Relaxed structures from a DFT study of MoO2Cl2 adsorbed on a free monolayer of MoS2, with one top S in 16 missing

They can include metastable forms and reference structures, such as a clean host or a free molecule. Learned potentials proposed many of the starting structures, and made any amorphous part.

A slab (Cl2Mo17O2S31), relaxed in r2SCAN+rVV10 with the first atom held:
52
Lattice="12.6927 0 0 -6.3464 10.9922 0 0 0 24" pbc="T T F"
S 1.587 0.916 5.052
S 6.334 9.173 4.907
S 4.76 6.413 5.049
S 4.751 0.922 5.081
S 7.919 0.93 5.082
S 11.084 0.917 5.062
S -0.014 3.675 5.068
S 3.168 3.67 5.077
S 6.337 3.671 5.08
S 9.503 3.666 5.087
S -1.595 6.42 5.076
S 1.571 6.42 5.072
S 7.912 6.415 5.056
S -3.184 9.179 5.056
S -0.017 9.171 5.085
S 3.165 9.182 5.091
Mo -0.007 1.828 6.607
Mo 3.159 1.829 6.629
Mo 6.333 1.844 6.636
Mo 9.51 1.829 6.641
Mo -1.601 4.586 6.633
Mo 1.576 4.585 6.625
Mo 4.758 4.597 6.63
Mo 7.913 4.597 6.634
Mo -3.199 7.344 6.612
Mo -0.011 7.342 6.636
Mo 3.189 7.322 6.617
Mo 6.334 7.409 6.559
Mo -4.832 10.047 6.56
Mo -1.611 10.085 6.636
Mo 1.564 10.1 6.634
Mo 4.836 10.051 6.576
O 6.347 9.168 7.629
S 1.549 0.865 8.159
S 4.738 0.923 8.192
S 7.915 0.929 8.191
S 11.138 0.88 8.164
S -0.009 3.657 8.176
S 3.162 3.67 8.183
S 6.333 3.682 8.193
S 9.506 3.673 8.193
S -1.613 6.428 8.18
S 1.591 6.415 8.174
S 4.794 6.466 8.163
S 7.881 6.478 8.162
S -3.255 9.173 8.162
S -0.018 9.172 8.198
S 3.24 9.171 8.184
Mo 3.629 9.105 10.465
Cl 5.893 8.916 10.695
O 2.637 7.827 10.839
Cl 9.302 0.169 11.214

A slab (Cl2Mo17O2S31), relaxed in r2SCAN+rVV10 with the first atom held:
52
Lattice="12.6927 0 0 -6.3464 10.9922 0 0 0 24" pbc="T T F"
S 1.587 0.916 5.052
S 6.34 9.192 4.947
S 11.081 0.959 5.036
S 4.769 6.434 5.031
S 4.757 0.936 5.076
S 7.92 0.944 5.082
S -0.02 3.706 5.051
S 3.163 3.687 5.052
S 6.347 3.684 5.068
S 9.496 3.695 5.082
S 1.559 6.446 5.053
S 7.907 6.447 5.07
S -1.61 6.454 5.08
S -3.206 9.208 5.085
S -0.025 9.2 5.09
S 3.146 9.205 5.054
Mo 4.806 10.089 6.535
Mo 0 1.857 6.587
Mo 3.162 1.853 6.61
Mo 6.338 1.861 6.634
Mo 9.509 1.853 6.632
Mo -1.605 4.612 6.626
Mo 1.575 4.611 6.605
Mo 4.757 4.607 6.602
Mo 7.909 4.621 6.634
Mo 3.186 7.343 6.587
Mo -3.207 7.372 6.63
Mo -0.015 7.366 6.633
Mo 6.317 7.422 6.576
Mo -4.844 10.076 6.607
Mo -1.617 10.109 6.644
Mo 1.569 10.114 6.635
O 6.26 9.187 7.727
S 11.146 0.913 8.138
S 4.771 6.459 8.138
S 1.56 0.925 8.15
S 7.925 0.946 8.2
S 4.737 0.953 8.189
S -0.005 3.684 8.161
S 3.162 3.694 8.161
S 6.326 3.702 8.185
S 9.504 3.696 8.186
S -1.611 6.448 8.183
S 1.594 6.44 8.159
S 7.872 6.495 8.172
S -3.253 9.2 8.187
S -0.015 9.192 8.2
S 3.288 9.158 8.153
Mo 4.912 9.357 9.947
Cl -5.728 10.077 10.658
O 4.613 7.957 10.764
Cl 3.654 10.881 11.134

A slab (Cl2Mo17O2S31), relaxed in r2SCAN+rVV10 with the first atom held:
52
Lattice="12.6927 0 0 -6.3464 10.9922 0 0 0 24" pbc="T T F"
S 1.587 0.916 5.052
S 11.073 0.915 5.047
S -3.195 9.197 5.049
S 3.162 9.196 5.05
S 6.329 9.173 4.995
S 4.747 0.934 5.101
S 7.912 0.933 5.098
S -0.016 3.678 5.076
S 3.167 3.673 5.094
S 6.329 3.677 5.102
S 9.493 3.676 5.09
S -1.605 6.428 5.077
S 1.572 6.427 5.078
S 4.765 6.421 5.053
S 7.894 6.422 5.051
S -0.016 9.186 5.09
Mo -0.02 1.817 6.606
Mo 3.153 1.837 6.647
Mo 9.507 1.837 6.641
Mo -1.607 4.593 6.633
Mo 1.574 4.591 6.636
Mo 4.75 4.605 6.648
Mo 7.91 4.606 6.645
Mo -0.016 7.348 6.634
Mo -3.217 7.359 6.607
Mo 3.184 7.359 6.608
Mo 6.33 7.399 6.567
Mo -4.825 10.059 6.562
Mo -1.615 10.092 6.643
Mo 1.582 10.092 6.643
Mo 4.791 10.064 6.563
Mo 6.331 1.848 6.658
S 1.52 0.854 8.153
S 4.738 0.924 8.207
S 7.928 0.925 8.207
S 11.131 0.859 8.156
S -0.018 3.655 8.174
S 3.152 3.68 8.202
S 6.331 3.691 8.21
S 9.507 3.681 8.197
S -1.623 6.438 8.173
S 1.589 6.438 8.174
S 4.784 6.506 8.164
S 7.877 6.505 8.163
S -3.276 9.172 8.161
S -0.016 9.172 8.197
S 3.244 9.173 8.16
Cl 6.414 9.45 10.546
O 0.005 1.67 11.023
Cl 3.057 0.608 11.407
Mo 0.829 0.316 11.577
O 0.459 0.178 13.203

A slab (Cl2Mo17O2S31), relaxed in r2SCAN+rVV10 with the first atom held:
52
Lattice="12.6927 0 0 -6.3464 10.9922 0 0 0 24" pbc="T T F"
S 1.587 0.916 5.052
S 6.328 9.178 4.998
S 4.747 0.935 5.104
S 7.912 0.934 5.104
S 11.071 0.915 5.051
S -0.017 3.68 5.077
S 3.166 3.675 5.093
S 6.328 3.676 5.102
S 9.493 3.674 5.091
S -1.606 6.431 5.079
S 1.571 6.431 5.08
S 4.764 6.424 5.052
S 7.893 6.424 5.051
S -3.196 9.2 5.056
S -0.016 9.189 5.095
S 3.162 9.199 5.054
Mo -0.019 1.818 6.604
Mo 3.151 1.838 6.647
Mo 9.508 1.838 6.646
Mo -1.609 4.594 6.634
Mo 1.574 4.594 6.636
Mo 4.749 4.607 6.647
Mo 7.909 4.606 6.643
Mo -3.218 7.358 6.61
Mo -0.018 7.351 6.637
Mo 3.183 7.361 6.61
Mo 6.327 7.402 6.566
Mo -4.828 10.066 6.568
Mo -1.613 10.095 6.649
Mo 1.582 10.094 6.649
Mo 4.792 10.065 6.569
Mo 6.33 1.849 6.662
S 1.518 0.862 8.159
S 4.733 0.929 8.212
S 7.928 0.927 8.212
S 11.137 0.86 8.163
S -0.018 3.657 8.173
S 3.152 3.683 8.2
S 6.33 3.694 8.21
S 9.506 3.684 8.199
S -1.623 6.438 8.175
S 1.589 6.44 8.175
S 4.784 6.507 8.164
S 7.871 6.502 8.157
S -3.275 9.173 8.16
S -0.016 9.172 8.203
S 3.245 9.174 8.165
O 6.837 9.13 10.224
Cl 2.88 0.016 11.383
Cl -3.461 7.263 11.395
Mo -4.711 9.134 11.456
O 7.124 9.138 12.893
